Relaxed structures from a DFT study of Al substituting for Ir at the metastable form of the coincidence interface of IrAl(110) with O-terminated α-quartz SiO2(0001)

They can include metastable forms and reference structures, such as a clean host or a free molecule. Learned potentials proposed many of the starting structures, and made any amorphous part.

A periodic cell (Al64Ir62O72Si30), relaxed in r2SCAN with the first 38 atoms held:
228
Lattice="0 8.4671 0 -14.9678 0 0 -0.5957 -0.9874 24.3808" pbc="T T T"
Al -13.239 5.797 0.033
Ir -11.657 3.868 0.146
Al -4.309 5.951 0.081
Ir -5.744 3.912 0.221
Ir -14.895 3.961 0.208
Ir -8.651 4.042 0.193
Ir -2.749 4.044 0.239
Ir -8.664 8.09 0.151
Ir -14.698 8.233 0.214
Ir -11.919 8.235 0.2
Ir -2.847 8.153 0.22
Ir -5.692 8.268 0.215
Si -12.256 1.557 21.5
Si -9.775 5.786 21.554
Si -14.774 5.717 21.72
Si -7.332 1.705 21.752
Si -2.222 1.683 21.795
Si -4.748 5.97 21.777
O -13.635 0.93 21.986
O -1.036 4.882 22.315
O -11.019 5.281 22.415
O -5.954 1.797 22.627
O -8.52 5.962 22.594
O -3.39 6.124 22.657
O -8.517 1.455 22.835
O -11.308 1.643 22.833
O -3.344 1.231 22.923
O -0.981 1.627 22.895
O -5.862 5.511 22.922
O -13.757 5.891 22.994
Al -14.227 0.885 23.607
Al -2.142 5.131 23.638
Al -4.931 0.855 23.801
Al -7.631 5.021 23.814
Al -10.921 5.033 24.148
Al -10.831 0.613 24.221
Al -1.972 0.691 24.34
Al -7.91 0.736 24.374
Al -13.242 3.763 2.096
Al -10.244 3.791 2.136
Al -10.27 8.016 2.073
Al -1.272 8.019 2.149
Ir -14.769 1.71 2.208
Ir -11.748 1.67 2.19
Ir -8.78 1.663 2.151
Ir -5.776 1.688 2.215
Ir -2.781 1.678 2.197
Al -7.264 3.801 2.175
Al -4.265 3.779 2.195
Al -1.297 3.813 2.234
Ir -14.747 5.906 2.193
Ir -11.769 5.9 2.158
Ir -8.785 5.918 2.178
Ir -5.779 5.914 2.194
Ir -2.765 5.936 2.244
Al -13.281 8.043 2.215
Al -7.258 8.01 2.164
Al -4.275 8.041 2.225
Al -10.285 1.685 4.234
Al -7.276 1.683 4.246
Al -13.277 5.913 4.244
Al -10.271 5.916 4.228
Al -7.279 5.918 4.227
Al -13.258 1.696 4.26
Al -4.269 1.684 4.276
Al -1.287 1.691 4.268
Ir -14.744 3.794 4.319
Ir -11.771 3.805 4.288
Ir -8.779 3.782 4.273
Ir -5.772 3.798 4.3
Ir -2.784 3.8 4.322
Al -4.274 5.923 4.263
Al -1.266 5.923 4.292
Ir -14.765 8.045 4.316
Ir -11.77 8.016 4.281
Ir -8.781 8.04 4.268
Ir -5.778 8.027 4.304
Ir -2.765 8.034 4.33
Ir -8.757 5.902 6.306
Ir -14.754 1.69 6.414
Ir -11.767 1.696 6.375
Ir -8.788 1.689 6.358
Ir -5.77 1.673 6.37
Ir -2.776 1.685 6.398
Al -10.304 3.801 6.428
Al -7.261 3.79 6.376
Al -4.287 3.795 6.434
Al -1.268 3.802 6.431
Ir -14.751 5.917 6.402
Ir -11.787 5.919 6.365
Ir -5.774 5.91 6.366
Ir -2.777 5.906 6.393
Al -13.287 8.038 6.432
Al -10.269 8.045 6.361
Al -7.28 8.037 6.4
Al -4.256 8.032 6.426
Al -13.25 3.812 6.469
Al -1.289 8.038 6.482
Al -10.204 5.966 8.321
Al -7.284 1.672 8.45
Ir -8.798 8.04 8.42
Ir -11.763 8.078 8.416
Al -13.255 1.743 8.533
Al -10.306 1.716 8.534
Al -4.281 1.678 8.537
Ir -8.736 3.814 8.454
Ir -5.831 3.801 8.507
Ir -2.779 3.798 8.482
Ir -14.773 3.858 8.525
Al -7.293 5.943 8.473
Al -4.281 5.924 8.498
Ir -14.75 8.031 8.529
Ir -5.774 8.032 8.452
Ir -2.815 8.037 8.512
Al -1.31 1.682 8.576
Ir -11.768 3.974 8.637
Al -1.304 5.958 8.562
Al -13.347 5.975 8.666
Ir -14.754 1.503 10.518
Ir -8.783 1.513 10.512
Ir -5.804 1.628 10.513
Al -11.428 5.801 10.543
Ir -5.836 5.926 10.477
Ir -8.895 5.994 10.482
Ir -11.773 1.726 10.592
Ir -2.829 5.96 10.573
Al -7.27 8.014 10.632
Ir -2.904 1.548 10.664
Al -9.957 3.663 10.673
Al -4.285 3.839 10.664
Ir -14.965 5.994 10.78
Ir -12.915 7.676 10.797
Ir -7.292 3.737 10.902
Ir -1.304 3.682 10.887
Al -10.337 -0.452 11.213
Al -13.594 3.601 11.183
Al -4.421 7.819 11.309
Al -1.351 -0.384 11.389
Al -7.317 5.767 12.508
Al -4.575 1.596 12.618
Al -10.035 1.661 12.632
Al -13.251 6.099 12.706
Al -1.854 5.254 12.783
Al -1.074 2.2 12.872
O -13.108 4.25 12.913
O -10.371 -0.056 13.074
O -4.831 -0.128 13.13
O -7.563 4.126 13.125
O -1.154 0.315 13.16
O -2.207 3.738 13.749
O -6.933 6.829 13.796
O -14.747 2.484 14.015
O -4.487 2.513 14.041
O -9.56 2.561 13.988
O -2.02 6.487 14.011
O -12.241 6.697 13.975
Si -5.89 -0.571 14.343
Si -13.713 3.631 14.366
Si -8.477 3.666 14.396
Si -11.214 7.849 14.392
Si -1.381 7.857 14.524
Si -3.481 3.51 14.767
O -6.684 0.739 14.865
O -9.259 4.97 14.941
O -11.997 0.653 15
O -14.439 4.971 14.951
O -4.276 4.861 15.137
O -2.289 0.375 15.429
O -12.578 3.144 15.412
O -15.039 7.455 15.426
O -7.465 3.153 15.55
O -10.099 7.375 15.463
O -5.009 7.344 15.575
Si -6.954 1.734 16.115
O -2.83 2.893 16.108
Si -9.524 6.022 16.132
Si -14.575 6.068 16.149
Si -12.086 1.776 16.156
Si -4.535 5.978 16.274
Si -2.247 1.477 16.608
O -10.641 1.975 16.846
O -13.151 6.269 16.866
O -8.146 6.301 16.928
O -5.587 1.955 16.951
O -8.105 1.145 17.087
O -0.751 1.712 17.125
O -3.171 6.265 17.069
O -10.632 5.448 17.157
O -13.139 1.309 17.297
O -5.654 5.504 17.336
O -0.678 5.54 17.252
O -3.221 0.983 17.789
Si -9.509 1.39 17.848
Si -12.036 5.713 17.903
Si -7.104 5.706 18.009
Si -14.503 1.45 18.145
Si -2.045 5.763 18.095
Si -4.697 1.483 18.208
O -9.944 -0.039 18.462
O -12.488 4.303 18.538
O -7.575 4.265 18.555
O -5.406 0.226 18.896
O -2.532 4.416 18.859
O -14.823 0.111 18.996
O -9.336 2.43 19.073
O -11.884 6.804 19.08
O -14.415 2.681 19.184
O -1.859 6.903 19.213
O -4.539 2.706 19.251
O -7.03 6.7 19.29
Si -10.859 -0.573 19.685
Si -8.489 3.63 19.724
Si -13.351 3.743 19.781
Si -3.546 3.769 19.937
Si -6.256 -0.553 20.001
Si -0.939 -0.518 20.016
O -11.64 0.675 20.305
O -9.451 4.743 20.354
O -14.145 4.97 20.446
O -4.504 4.875 20.629
O -7.277 0.452 20.727
O -1.93 0.602 20.652
O -12.421 3.047 20.889
O -7.537 3.065 20.913
O -9.982 7.228 20.853
O -2.671 3.043 21.096
O -5.216 7.356 21.121
O -15.191 7.195 21.235

A periodic cell (Al63Ir63O72Si30), relaxed in r2SCAN with the first 38 atoms held:
228
Lattice="0 8.4671 0 -14.9678 0 0 -0.5957 -0.9874 24.3808" pbc="T T T"
Al -13.239 5.797 0.033
Ir -11.657 3.868 0.146
Al -4.309 5.951 0.081
Ir -5.744 3.912 0.221
Ir -14.895 3.961 0.208
Ir -8.651 4.042 0.193
Ir -2.749 4.044 0.239
Ir -8.664 8.09 0.151
Ir -14.698 8.233 0.214
Ir -11.919 8.235 0.2
Ir -2.847 8.153 0.22
Ir -5.692 8.268 0.215
Si -12.256 1.557 21.5
Si -9.775 5.786 21.554
Si -14.774 5.717 21.72
Si -7.332 1.705 21.752
Si -2.222 1.683 21.795
Si -4.748 5.97 21.777
O -13.635 0.93 21.986
O -1.036 4.882 22.315
O -11.019 5.281 22.415
O -5.954 1.797 22.627
O -8.52 5.962 22.594
O -3.39 6.124 22.657
O -8.517 1.455 22.835
O -11.308 1.643 22.833
O -3.344 1.231 22.923
O -0.981 1.627 22.895
O -5.862 5.511 22.922
O -13.757 5.891 22.994
Al -14.227 0.885 23.607
Al -2.142 5.131 23.638
Al -4.931 0.855 23.801
Al -7.631 5.021 23.814
Al -10.921 5.033 24.148
Al -10.831 0.613 24.221
Al -1.972 0.691 24.34
Al -7.91 0.736 24.374
Al -13.241 3.764 2.091
Al -10.24 3.792 2.134
Al -10.268 8.016 2.076
Al -1.27 8.022 2.15
Ir -14.771 1.714 2.203
Ir -11.745 1.672 2.183
Ir -8.775 1.663 2.153
Ir -5.776 1.689 2.217
Ir -2.784 1.68 2.196
Al -7.26 3.803 2.175
Al -4.267 3.782 2.197
Al -1.3 3.815 2.23
Ir -14.747 5.908 2.188
Ir -11.765 5.903 2.156
Ir -8.779 5.919 2.18
Ir -5.78 5.916 2.199
Ir -2.768 5.939 2.243
Al -13.28 8.044 2.215
Al -7.259 8.011 2.169
Al -4.276 8.043 2.227
Al -13.256 1.691 4.25
Al -10.282 1.681 4.23
Al -13.272 5.918 4.238
Al -10.262 5.919 4.229
Al -7.283 5.922 4.247
Al -7.27 1.684 4.251
Al -4.271 1.688 4.28
Al -1.288 1.692 4.262
Ir -14.745 3.797 4.308
Ir -11.765 3.803 4.271
Ir -8.771 3.784 4.272
Ir -5.772 3.803 4.306
Ir -2.785 3.805 4.321
Al -4.275 5.926 4.267
Al -1.267 5.929 4.283
Ir -14.764 8.046 4.309
Ir -11.763 8.017 4.278
Ir -8.777 8.039 4.276
Ir -5.777 8.029 4.31
Ir -2.768 8.037 4.329
Ir -8.769 5.902 6.339
Ir -14.756 1.677 6.395
Ir -11.764 1.673 6.353
Ir -8.781 1.687 6.353
Ir -5.768 1.681 6.377
Ir -2.775 1.694 6.395
Al -13.261 3.802 6.419
Al -10.277 3.793 6.391
Al -7.261 3.797 6.394
Al -4.282 3.8 6.443
Al -1.264 3.802 6.426
Ir -14.753 5.926 6.387
Ir -11.771 5.915 6.352
Ir -5.769 5.915 6.377
Ir -2.773 5.912 6.392
Al -13.269 8.033 6.438
Al -10.278 8.035 6.384
Al -7.277 8.037 6.412
Al -4.253 8.041 6.431
Al -1.287 8.043 6.474
Ir -11.735 3.798 8.444
Al -10.258 5.925 8.423
Ir -8.796 8.045 8.423
Al -13.235 1.709 8.494
Al -10.3 1.682 8.514
Al -7.282 1.677 8.464
Al -4.268 1.688 8.55
Ir -14.766 3.819 8.481
Ir -8.736 3.811 8.469
Ir -5.814 3.815 8.515
Ir -2.768 3.805 8.489
Al -13.291 5.902 8.546
Al -7.285 5.947 8.485
Al -4.258 5.937 8.511
Al -1.281 5.947 8.549
Ir -14.736 8.034 8.539
Ir -11.767 8.031 8.475
Ir -5.764 8.047 8.459
Ir -2.797 8.055 8.507
Al -1.304 1.679 8.572
Ir -8.826 1.58 10.5
Ir -14.696 1.676 10.495
Ir -5.795 1.672 10.518
Ir -11.709 5.802 10.461
Ir -5.81 5.961 10.487
Ir -8.804 6.054 10.489
Al -7.275 -0.387 10.642
Ir -11.736 1.777 10.604
Ir -14.79 5.955 10.632
Ir -2.776 6.041 10.578
Ir -2.88 1.599 10.685
Al -10.12 3.841 10.667
Al -4.229 3.886 10.666
Ir -13.212 -0.415 10.837
Ir -7.352 3.774 10.87
Ir -1.23 3.786 10.883
Al -13.303 3.75 11.2
Al -10.491 7.905 11.209
Al -1.189 -0.355 11.32
Al -4.39 7.866 11.318
Al -7.241 5.766 12.514
Al -4.577 1.632 12.632
Al -10.08 1.653 12.606
Al -12.895 6.066 12.583
Al -1.934 5.248 12.799
Al -1.126 2.238 12.86
O -13.141 4.274 13.011
O -10.404 -0.064 13.052
O -4.822 -0.099 13.138
O -1.088 0.308 13.103
O -7.565 4.129 13.106
O -2.278 3.735 13.744
O -6.891 6.816 13.816
O -9.571 2.566 13.946
O -14.809 2.496 14.013
O -1.993 6.505 13.994
O -12.206 6.703 14.02
O -4.551 2.528 14.075
Si -5.873 -0.554 14.354
Si -13.786 3.642 14.416
Si -8.49 3.667 14.372
Si -11.191 7.864 14.417
Si -1.34 -0.587 14.486
Si -3.529 3.518 14.79
O -6.7 0.736 14.868
O -9.261 4.977 14.924
O -11.977 0.665 15.018
O -14.539 4.921 15.067
O -4.294 4.889 15.146
O -2.258 0.434 15.353
O -12.641 3.13 15.448
O -15.041 7.468 15.439
O -7.485 3.152 15.531
O -10.054 7.4 15.468
O -4.989 7.38 15.593
Si -6.971 1.74 16.111
O -2.853 2.911 16.121
Si -9.52 6.022 16.124
Si -12.108 1.779 16.178
Si -14.592 6.086 16.184
Si -4.534 6.005 16.289
Si -2.246 1.488 16.579
O -10.661 1.997 16.867
O -13.151 6.29 16.871
O -8.148 6.285 16.934
O -5.607 1.962 16.953
O -8.123 1.157 17.084
O -0.76 1.727 17.122
O -10.643 5.45 17.135
O -3.166 6.277 17.078
O -13.148 1.278 17.318
O -5.651 5.525 17.349
O -0.668 5.61 17.337
O -3.232 0.958 17.738
Si -9.523 1.398 17.853
Si -12.04 5.713 17.897
Si -7.105 5.705 18.018
Si -14.521 1.439 18.148
Si -2.062 5.778 18.13
Si -4.697 1.47 18.19
O -9.951 -0.034 18.462
O -12.5 4.301 18.529
O -7.564 4.26 18.563
O -5.402 0.21 18.881
O -2.547 4.413 18.86
O -14.866 0.093 18.98
O -9.335 2.43 19.084
O -11.871 6.788 19.087
O -14.418 2.664 19.194
O -4.524 2.68 19.248
O -7.041 6.7 19.299
O -1.925 6.896 19.277
Si -10.859 -0.577 19.687
Si -8.486 3.631 19.729
Si -13.355 3.738 19.777
Si -3.553 3.76 19.94
Si -6.254 -0.553 19.997
Si -0.961 -0.526 20.025
O -11.645 0.667 20.309
O -9.449 4.747 20.353
O -14.146 4.964 20.45
O -4.515 4.863 20.635
O -7.269 0.459 20.721
O -1.937 0.606 20.654
O -12.418 3.046 20.884
O -7.538 3.071 20.923
O -9.977 7.231 20.858
O -2.673 3.046 21.103
O -5.216 7.355 21.119
O -15.188 7.197 21.236

A slab (Al64Ir62O72Si30), relaxed in r2SCAN with the first 38 atoms held:
228
Lattice="0 8.4671 0 -14.9678 0 0 0 0 36.99" pbc="T T F"
Si -12.256 1.557 15.006
Si -9.775 5.786 15.06
Si -14.774 5.717 15.226
Si -7.332 1.705 15.258
Si -2.222 1.683 15.301
Si -4.748 5.97 15.283
O -13.635 0.93 15.491
O -1.036 4.882 15.821
O -11.019 5.281 15.92
O -5.954 1.797 16.132
O -8.52 5.962 16.1
O -3.39 6.124 16.163
O -8.517 1.455 16.341
O -11.308 1.643 16.339
O -3.344 1.231 16.429
O -0.981 1.627 16.401
O -5.862 5.511 16.428
O -13.757 5.891 16.5
Al -14.227 0.885 17.113
Al -2.142 5.131 17.144
Al -4.931 0.855 17.307
Al -7.631 5.021 17.32
Al -10.831 0.613 17.726
Al -10.921 5.033 17.654
Al -1.972 0.691 17.846
Al -7.91 0.736 17.88
Al -13.835 4.81 17.919
Ir -12.252 2.88 18.032
Al -4.904 4.964 17.968
Ir -9.26 7.102 18.038
Ir -6.34 2.924 18.108
Ir -0.523 2.973 18.095
Ir -9.247 3.054 18.079
Ir -3.344 3.057 18.126
Ir -12.515 7.248 18.087
Ir -3.443 7.165 18.106
Ir -0.326 7.245 18.101
Ir -6.288 7.28 18.102
O -8.822 2.948 6.503
O -11.387 7.229 6.529
O -6.107 7.223 6.498
O -13.976 2.887 6.634
O -3.596 3.045 6.62
O -1.383 7.298 6.609
O -4.636 2.219 7.54
O -7.11 6.474 7.518
O -9.697 2.21 7.642
O -12.208 6.384 7.635
O -2.294 6.424 7.614
O -14.845 2.104 7.745
Si -8.725 3.456 8.034
Si -6.164 7.687 8.044
Si -11.3 7.657 8.086
Si -13.896 3.353 8.181
Si -3.747 3.418 8.185
Si -1.382 7.643 8.188
O -6.804 0.606 8.495
O -9.345 4.839 8.512
O -12.01 0.498 8.648
O -14.557 4.711 8.689
O -4.454 4.757 8.682
O -2.086 0.477 8.778
O -7.451 3.121 8.968
O -9.988 7.353 8.98
O -12.619 3.025 9.108
O -4.996 7.317 9.094
O -0.141 7.261 9.144
O -2.615 3.022 9.265
Si -6.957 1.731 9.633
Si -9.461 5.975 9.648
Si -12.066 1.653 9.769
Si -14.556 5.886 9.792
Si -4.504 5.936 9.775
Si -2.107 1.623 9.905
O -10.598 1.925 10.383
O -5.552 1.999 10.395
O -13.071 6.156 10.357
O -8.028 6.233 10.357
O -3.047 6.176 10.434
O -0.645 1.852 10.544
O -8.049 1.225 10.707
O -10.531 5.474 10.751
O -13.087 1.182 10.939
O -5.543 5.53 10.948
O -0.58 5.446 11.006
O -3.142 1.177 11.076
Si -9.479 1.393 11.425
Si -11.971 5.679 11.447
Si -7.038 5.707 11.527
Si -4.625 1.501 11.626
Si -2.047 5.721 11.622
Si -14.509 1.447 11.657
O -9.895 8.42 12.018
O -12.423 4.276 12.092
O -7.534 4.28 12.094
O -5.266 0.194 12.317
O -0.001 0.116 12.445
O -2.605 4.392 12.351
O -9.349 2.461 12.627
O -11.877 6.809 12.595
O -14.393 2.662 12.713
O -1.991 6.897 12.724
O -4.54 2.657 12.754
O -7.022 6.769 12.752
Si -10.855 7.895 13.212
Si -13.336 3.735 13.308
Si -8.473 3.654 13.252
Si -6.179 7.954 13.444
Si -3.582 3.742 13.454
Si -1.023 7.925 13.504
O -11.644 0.685 13.803
O -9.443 4.781 13.839
O -14.133 4.963 13.962
O -7.189 0.517 14.161
O -1.985 0.582 14.169
O -4.539 4.838 14.159
O -12.413 3.054 14.428
O -9.993 7.243 14.396
O -7.551 3.093 14.461
O -2.67 3.041 14.599
O -5.191 7.349 14.588
O -0.248 7.175 14.691
Ir -9.374 0.667 20.048
Al -13.833 2.766 19.978
Al -10.836 2.793 20.023
Al -10.862 7.017 19.959
Al -1.87 7.022 20.027
Ir -12.335 0.675 20.08
Ir -6.38 0.691 20.11
Ir -3.386 0.684 20.081
Ir -0.396 0.715 20.09
Al -7.861 2.804 20.064
Al -4.87 2.782 20.082
Al -1.897 2.815 20.116
Ir -12.358 4.903 20.052
Ir -9.376 4.92 20.077
Ir -6.384 4.918 20.093
Ir -3.37 4.938 20.131
Ir -0.373 4.911 20.074
Al -13.867 7.044 20.097
Al -7.862 7.012 20.054
Al -4.879 7.045 20.107
Al -13.838 0.692 22.133
Al -10.873 0.679 22.136
Al -7.878 0.681 22.143
Al -1.889 0.69 22.133
Al -13.859 4.907 22.123
Al -10.849 4.914 22.127
Al -7.891 4.916 22.149
Al -4.885 4.919 22.148
Al -4.878 0.686 22.163
Ir -12.353 2.801 22.179
Ir -9.37 2.779 22.182
Ir -6.376 2.797 22.209
Ir -3.39 2.799 22.211
Ir -0.372 2.792 22.195
Al -1.864 4.919 22.159
Ir -12.349 7.011 22.177
Ir -9.376 7.037 22.178
Ir -6.385 7.025 22.2
Ir -3.374 7.031 22.204
Ir -0.387 7.041 22.181
Ir -12.353 0.672 24.28
Ir -9.369 0.671 24.283
Ir -6.382 0.669 24.277
Ir -3.381 0.671 24.279
Ir -0.378 0.672 24.261
Al -13.855 2.791 24.304
Al -10.856 2.787 24.308
Al -7.874 2.791 24.291
Al -4.877 2.79 24.34
Al -1.88 2.791 24.291
Ir -12.35 4.901 24.271
Ir -9.373 4.905 24.273
Ir -6.378 4.909 24.281
Ir -3.383 4.905 24.271
Ir -0.373 4.912 24.266
Al -13.846 7.027 24.27
Al -10.853 7.029 24.288
Al -7.884 7.028 24.299
Al -4.884 7.027 24.29
Al -1.877 7.029 24.291
Ir -3.393 7.037 26.349
Ir -0.359 7.012 26.343
Al -13.872 0.679 26.401
Al -7.857 0.67 26.436
Al -4.92 0.687 26.406
Al -1.853 0.668 26.374
Ir -12.357 2.781 26.398
Ir -9.335 2.785 26.386
Ir -6.402 2.791 26.394
Ir -3.354 2.781 26.408
Ir -0.403 2.806 26.383
Al -13.813 4.905 26.396
Al -10.877 4.903 26.422
Al -7.878 4.922 26.397
Al -4.864 4.903 26.404
Al -1.906 4.919 26.367
Ir -12.353 7.033 26.367
Ir -9.381 7.037 26.38
Ir -6.372 7.034 26.375
Al -10.846 0.683 26.451
Ir -3.395 0.63 28.403
Ir -0.439 0.577 28.447
Ir -9.343 4.975 28.425
Ir -6.399 4.958 28.414
Ir -3.317 4.973 28.445
Ir -0.378 4.969 28.386
Ir -9.356 0.597 28.522
Ir -6.314 0.623 28.55
Ir -12.359 0.698 28.496
Ir -12.437 4.888 28.535
Al -1.891 7.022 28.536
Al -13.967 2.716 28.577
Al -10.768 2.869 28.575
Al -4.886 2.873 28.569
Al -10.894 6.942 28.575
Al -4.873 6.949 28.57
Al -13.831 7.084 28.561
Al -7.849 7.052 28.642
Ir -7.874 2.741 28.852
Ir -1.853 2.787 28.908
Al -10.872 0.645 30.373
Al -1.993 0.96 30.44
Al -7.865 4.543 30.376
Al -1.766 4.621 30.446
Al -4.798 0.631 30.49
Al -13.949 4.938 30.487

A slab (Al63Ir63O72Si30), relaxed in r2SCAN with the first 38 atoms held:
228
Lattice="0 8.4671 0 -14.9678 0 0 0 0 36.99" pbc="T T F"
Si -12.256 1.557 15.006
Si -9.775 5.786 15.06
Si -14.774 5.717 15.226
Si -7.332 1.705 15.258
Si -2.222 1.683 15.301
Si -4.748 5.97 15.283
O -13.635 0.93 15.491
O -1.036 4.882 15.821
O -11.019 5.281 15.92
O -5.954 1.797 16.132
O -8.52 5.962 16.1
O -3.39 6.124 16.163
O -8.517 1.455 16.341
O -11.308 1.643 16.339
O -3.344 1.231 16.429
O -0.981 1.627 16.401
O -5.862 5.511 16.428
O -13.757 5.891 16.5
Al -14.227 0.885 17.113
Al -2.142 5.131 17.144
Al -4.931 0.855 17.307
Al -7.631 5.021 17.32
Al -10.831 0.613 17.726
Al -10.921 5.033 17.654
Al -1.972 0.691 17.846
Al -7.91 0.736 17.88
Al -13.835 4.81 17.919
Ir -12.252 2.88 18.032
Al -4.904 4.964 17.968
Ir -9.26 7.102 18.038
Ir -6.34 2.924 18.108
Ir -0.523 2.973 18.095
Ir -9.247 3.054 18.079
Ir -3.344 3.057 18.126
Ir -12.515 7.248 18.087
Ir -3.443 7.165 18.106
Ir -0.326 7.245 18.101
Ir -6.288 7.28 18.102
O -8.828 2.949 6.518
O -11.396 7.227 6.545
O -6.111 7.231 6.512
O -13.985 2.895 6.648
O -3.608 3.052 6.632
O -1.388 7.301 6.625
O -7.118 6.484 7.53
O -4.65 2.23 7.553
O -2.305 6.432 7.629
O -9.704 2.216 7.659
O -12.219 6.389 7.654
O -14.855 2.113 7.758
Si -8.733 3.464 8.047
Si -11.309 7.662 8.1
Si -6.173 7.698 8.058
Si -13.906 3.362 8.195
Si -3.759 3.428 8.197
Si -1.392 7.65 8.204
O -6.813 0.617 8.506
O -9.351 4.85 8.519
O -12.016 0.508 8.655
O -14.565 4.721 8.7
O -4.462 4.771 8.69
O -2.095 0.488 8.787
O -7.461 3.131 8.985
O -9.999 7.36 8.996
O -12.63 3.032 9.123
O -5.009 7.328 9.113
O -0.155 7.269 9.165
O -2.628 3.032 9.278
Si -6.966 1.739 9.647
Si -9.471 5.979 9.66
Si -12.076 1.658 9.781
Si -14.568 5.892 9.807
Si -4.514 5.944 9.788
Si -2.117 1.633 9.916
O -10.609 1.931 10.398
O -5.56 2.007 10.408
O -13.083 6.165 10.373
O -8.038 6.238 10.371
O -3.057 6.187 10.446
O -0.655 1.866 10.553
O -8.057 1.228 10.719
O -10.542 5.472 10.759
O -13.099 1.18 10.947
O -0.591 5.445 11.019
O -5.552 5.53 10.96
O -3.15 1.181 11.087
Si -9.49 1.39 11.435
Si -11.981 5.674 11.456
Si -7.048 5.702 11.537
Si -4.635 1.495 11.635
Si -2.06 5.714 11.631
Si -14.521 1.442 11.664
O -9.908 8.413 12.016
O -12.44 4.266 12.087
O -7.545 4.27 12.09
O -5.279 0.178 12.306
O -2.629 4.375 12.337
O -0.026 0.102 12.43
O -9.357 2.449 12.646
O -11.881 6.794 12.613
O -14.4 2.645 12.734
O -4.553 2.636 12.781
O -7.03 6.755 12.771
O -2.005 6.873 12.752
Si -10.861 7.89 13.217
Si -8.479 3.649 13.256
Si -13.343 3.728 13.312
Si -6.184 7.947 13.446
Si -3.591 3.734 13.458
Si -1.032 7.917 13.508
O -11.648 0.684 13.802
O -9.445 4.784 13.836
O -14.138 4.96 13.961
O -7.189 0.519 14.159
O -1.988 0.581 14.169
O -4.541 4.838 14.159
O -12.411 3.056 14.43
O -9.992 7.247 14.402
O -7.553 3.096 14.466
O -2.668 3.044 14.601
O -5.19 7.351 14.591
O -0.244 7.178 14.694
Ir -9.376 0.671 20.044
Al -13.837 2.769 19.976
Al -10.839 2.797 20.02
Ir -12.362 4.908 20.046
Al -10.865 7.022 19.957
Al -1.873 7.025 20.028
Ir -12.34 0.679 20.075
Ir -6.38 0.694 20.109
Ir -3.388 0.687 20.085
Ir -0.402 0.718 20.093
Al -7.861 2.808 20.062
Al -4.87 2.786 20.082
Al -1.9 2.818 20.117
Ir -9.379 4.924 20.072
Ir -6.384 4.922 20.092
Ir -3.372 4.941 20.134
Ir -0.379 4.913 20.077
Al -13.873 7.047 20.097
Al -7.862 7.017 20.054
Al -4.878 7.049 20.11
Al -13.844 0.696 22.132
Al -10.88 0.685 22.128
Al -7.881 0.686 22.14
Al -1.894 0.694 22.141
Al -13.866 4.915 22.119
Al -10.856 4.921 22.117
Al -7.894 4.924 22.14
Al -4.88 0.69 22.166
Ir -12.361 2.807 22.167
Ir -9.374 2.786 22.173
Ir -6.379 2.803 22.206
Ir -3.393 2.804 22.215
Ir -0.379 2.795 22.201
Al -4.886 4.926 22.151
Al -1.87 4.925 22.164
Ir -12.355 7.018 22.168
Ir -9.382 7.044 22.173
Ir -6.388 7.031 22.201
Ir -3.375 7.037 22.214
Ir -0.396 7.047 22.187
Ir -12.358 4.907 24.249
Ir -12.359 0.679 24.259
Ir -9.379 0.681 24.272
Ir -6.39 0.675 24.278
Ir -3.385 0.679 24.289
Ir -0.384 0.678 24.277
Al -13.855 2.797 24.306
Al -10.867 2.793 24.29
Al -7.876 2.798 24.279
Al -4.886 2.797 24.338
Al -1.884 2.798 24.3
Ir -9.379 4.915 24.258
Ir -6.388 4.919 24.277
Ir -3.386 4.912 24.28
Ir -0.38 4.916 24.273
Al -13.857 7.033 24.264
Al -10.869 7.038 24.287
Al -7.9 7.039 24.297
Al -4.885 7.036 24.294
Al -1.872 7.034 24.32
Ir -12.385 7.048 26.342
Al -13.858 0.698 26.4
Al -10.863 0.69 26.448
Al -7.879 0.681 26.433
Al -4.932 0.699 26.404
Al -1.858 0.676 26.391
Ir -12.344 2.781 26.363
Ir -9.338 2.797 26.359
Ir -6.414 2.802 26.391
Ir -3.365 2.791 26.415
Ir -0.41 2.816 26.397
Al -13.818 4.904 26.385
Al -10.88 4.917 26.382
Al -7.894 4.934 26.393
Al -4.887 4.912 26.384
Al -1.9 4.931 26.386
Ir -6.386 7.045 26.374
Ir -3.4 7.047 26.365
Ir -0.34 7.021 26.389
Ir -9.4 7.051 26.375
Ir -3.421 0.619 28.413
Ir -0.406 0.642 28.45
Ir -12.381 4.76 28.447
Ir -9.373 5.032 28.413
Ir -6.416 4.958 28.41
Ir -3.378 5.007 28.428
Ir -0.365 4.95 28.412
Ir -9.382 0.566 28.527
Ir -6.346 0.654 28.542
Ir -12.357 0.846 28.509
Al -1.844 7.039 28.548
Al -13.978 2.773 28.619
Al -10.682 2.862 28.584
Al -4.889 2.878 28.561
Al -11.061 6.962 28.575
Al -4.915 6.975 28.575
Al -7.85 7.06 28.637
Ir -7.938 2.759 28.829
Ir -1.907 2.793 28.842
Ir -13.75 7.098 28.795
Al -10.882 0.665 30.407
Al -1.994 0.989 30.418
Al -7.902 4.56 30.357
Al -1.903 4.614 30.368
Al -13.801 5.363 30.399
Al -4.836 0.647 30.493
